Relaxed structures: GeCl2Br2

Hydrostatic pressure was applied to GeCl2Br2. The atoms and the lattice relaxed at each pressure.

GeCl2Br2 (C2/c), relaxed in HSE06+D3 (VASP):
{"group": "C2/c", "cell": {"a": 12.168, "b": 5.801, "c": 11.425, "beta": 117.34}, "sites": [["Br", "8f", 0.1226, 0.0079, 0.4248], ["Cl", "8f", 0.1121, 0.4274, 0.6975], ["Ge", "4e", 0, 0.2145, 0.75]]}

GeCl2Br2 (C2/c), relaxed in rev-vdW-DF2 (VASP):
{"group": "C2/c", "cell": {"a": 11.754, "b": 5.505, "c": 10.851, "beta": 116.82}, "sites": [["Br", "8f", 0.1278, 0.0122, 0.4355], ["Cl", "8f", 0.118, 0.4507, 0.6939], ["Ge", "4e", 0, 0.2238, 0.75]]}

GeCl2Br2 (C2/c), relaxed in r2SCAN+D3(BJ) (VASP):
{"group": "C2/c", "cell": {"a": 11.733, "b": 5.536, "c": 10.915, "beta": 116.97}, "sites": [["Br", "8f", 0.1267, 0.0122, 0.4326], ["Cl", "8f", 0.1171, 0.444, 0.695], ["Ge", "4e", 0, 0.2208, 0.75]]}

GeCl2Br2 (C2/c), relaxed in PBEsol+D3 (SIESTA):
{"group": "C2/c", "cell": {"a": 11.599, "b": 5.239, "c": 10.389, "beta": 116.34}, "sites": [["Br", "8f", 0.1297, 0.0108, 0.4437], ["Cl", "8f", 0.1215, 0.4765, 0.6906], ["Ge", "4e", 0, 0.2373, 0.75]]}

GeCl2Br2 (C2/c), at 1.5 GPa, relaxed in HSE06+D3 (VASP):
{"group": "C2/c", "cell": {"a": 11.587, "b": 5.362, "c": 10.583, "beta": 116.59}, "sites": [["Br", "8f", 0.1277, 0.0093, 0.4361], ["Cl", "8f", 0.1179, 0.4584, 0.6926], ["Ge", "4e", 0, 0.2299, 0.75]]}

GeCl2Br2 (C2/c), at 1.5 GPa, relaxed in rev-vdW-DF2 (VASP):
{"group": "C2/c", "cell": {"a": 11.428, "b": 5.208, "c": 10.271, "beta": 116.1}, "sites": [["Br", "8f", 0.1306, 0.0111, 0.4432], ["Cl", "8f", 0.1218, 0.4757, 0.6901], ["Ge", "4e", 0, 0.2376, 0.75]]}

GeCl2Br2 (C2/c), at 1.5 GPa, relaxed in r2SCAN+D3(BJ) (VASP):
{"group": "C2/c", "cell": {"a": 11.415, "b": 5.227, "c": 10.311, "beta": 116.19}, "sites": [["Br", "8f", 0.1293, 0.0095, 0.4403], ["Cl", "8f", 0.1206, 0.4709, 0.6909], ["Ge", "4e", 0, 0.2365, 0.75]]}

GeCl2Br2 (C2/c), at 1.5 GPa, relaxed in PBEsol+D3 (SIESTA):
{"group": "C2/c", "cell": {"a": 11.333, "b": 5.061, "c": 10.056, "beta": 116.06}, "sites": [["Br", "8f", 0.132, 0.0132, 0.4483], ["Cl", "8f", 0.1244, 0.4902, 0.6883], ["Ge", "4e", 0, 0.2441, 0.75]]}

GeCl2Br2 (C2/c), at 3 GPa, relaxed in HSE06+D3 (VASP):
{"group": "C2/c", "cell": {"a": 11.326, "b": 5.172, "c": 10.2, "beta": 116.15}, "sites": [["Br", "8f", 0.1298, 0.0098, 0.4413], ["Cl", "8f", 0.1209, 0.4734, 0.6904], ["Ge", "4e", 0, 0.2376, 0.75]]}

GeCl2Br2 (C2/c), at 3 GPa, relaxed in rev-vdW-DF2 (VASP):
{"group": "C2/c", "cell": {"a": 11.231, "b": 5.062, "c": 9.999, "beta": 115.85}, "sites": [["Br", "8f", 0.1321, 0.0123, 0.4469], ["Cl", "8f", 0.1239, 0.4872, 0.6883], ["Ge", "4e", 0, 0.2434, 0.75]]}

GeCl2Br2 (C2/c), at 3 GPa, relaxed in r2SCAN+D3(BJ) (VASP):
{"group": "C2/c", "cell": {"a": 11.224, "b": 5.084, "c": 10.029, "beta": 115.94}, "sites": [["Br", "8f", 0.1309, 0.0103, 0.4441], ["Cl", "8f", 0.1227, 0.4824, 0.689], ["Ge", "4e", 0, 0.2425, 0.75]]}

GeCl2Br2 (C2/c), at 3 GPa, relaxed in PBEsol+D3 (SIESTA):
{"group": "C2/c", "cell": {"a": 11.159, "b": 4.957, "c": 9.853, "beta": 115.94}, "sites": [["Br", "8f", 0.1334, 0.0153, 0.4511], ["Cl", "8f", 0.1262, 0.4983, 0.6867], ["Ge", "4e", 0, 0.2479, 0.75]]}

GeCl2Br2 (C2/c), at 4.5 GPa, relaxed in HSE06+D3 (VASP):
{"group": "C2/c", "cell": {"a": 11.152, "b": 5.047, "c": 9.96, "beta": 115.93}, "sites": [["Br", "8f", 0.1312, 0.0109, 0.4446], ["Cl", "8f", 0.1229, 0.483, 0.6889], ["Ge", "4e", 0, 0.2425, 0.75]]}

GeCl2Br2 (C2/c), at 4.5 GPa, relaxed in rev-vdW-DF2 (VASP):
{"group": "C2/c", "cell": {"a": 11.085, "b": 4.966, "c": 9.815, "beta": 115.73}, "sites": [["Br", "8f", 0.1332, 0.0137, 0.4494], ["Cl", "8f", 0.1255, 0.4949, 0.687], ["Ge", "4e", 0, 0.2472, 0.75]]}

GeCl2Br2 (C2/c), at 4.5 GPa, relaxed in r2SCAN+D3(BJ) (VASP):
{"group": "C2/c", "cell": {"a": 11.081, "b": 4.986, "c": 9.846, "beta": 115.79}, "sites": [["Br", "8f", 0.1319, 0.0115, 0.4466], ["Cl", "8f", 0.1243, 0.49, 0.6879], ["Ge", "4e", 0, 0.2464, 0.75]]}

GeCl2Br2 (C2/c), at 4.5 GPa, relaxed in PBEsol+D3 (SIESTA):
{"group": "C2/c", "cell": {"a": 11.022, "b": 4.881, "c": 9.703, "beta": 115.85}, "sites": [["Br", "8f", 0.1344, 0.017, 0.4531], ["Cl", "8f", 0.1275, 0.4956, 0.1856], ["Ge", "4e", 0, 0.2508, 0.75]]}

GeCl2Br2 (C2/c), at 6 GPa, relaxed in HSE06+D3 (VASP):
{"group": "C2/c", "cell": {"a": 11.015, "b": 4.956, "c": 9.789, "beta": 115.79}, "sites": [["Br", "8f", 0.1322, 0.012, 0.447], ["Cl", "8f", 0.1244, 0.49, 0.6879], ["Ge", "4e", 0, 0.2459, 0.75]]}

GeCl2Br2 (C2/c), at 6 GPa, relaxed in rev-vdW-DF2 (VASP):
{"group": "C2/c", "cell": {"a": 10.962, "b": 4.894, "c": 9.679, "beta": 115.67}, "sites": [["Br", "8f", 0.1341, 0.0152, 0.4512], ["Cl", "8f", 0.1267, 0.4994, 0.1861], ["Ge", "4e", 0, 0.2499, 0.75]]}

GeCl2Br2 (C2/c), at 6 GPa, relaxed in r2SCAN+D3(BJ) (VASP):
{"group": "C2/c", "cell": {"a": 10.959, "b": 4.914, "c": 9.706, "beta": 115.7}, "sites": [["Br", "8f", 0.1328, 0.0129, 0.4485], ["Cl", "8f", 0.1255, 0.4954, 0.687], ["Ge", "4e", 0, 0.2487, 0.75]]}

GeCl2Br2 (C2/c), at 6 GPa, relaxed in PBEsol+D3 (SIESTA):
{"group": "C2/c", "cell": {"a": 10.908, "b": 4.822, "c": 9.58, "beta": 115.79}, "sites": [["Br", "8f", 0.1352, 0.0185, 0.4547], ["Cl", "8f", 0.1285, 0.4907, 0.1846], ["Ge", "4e", 0, 0.2531, 0.75]]}
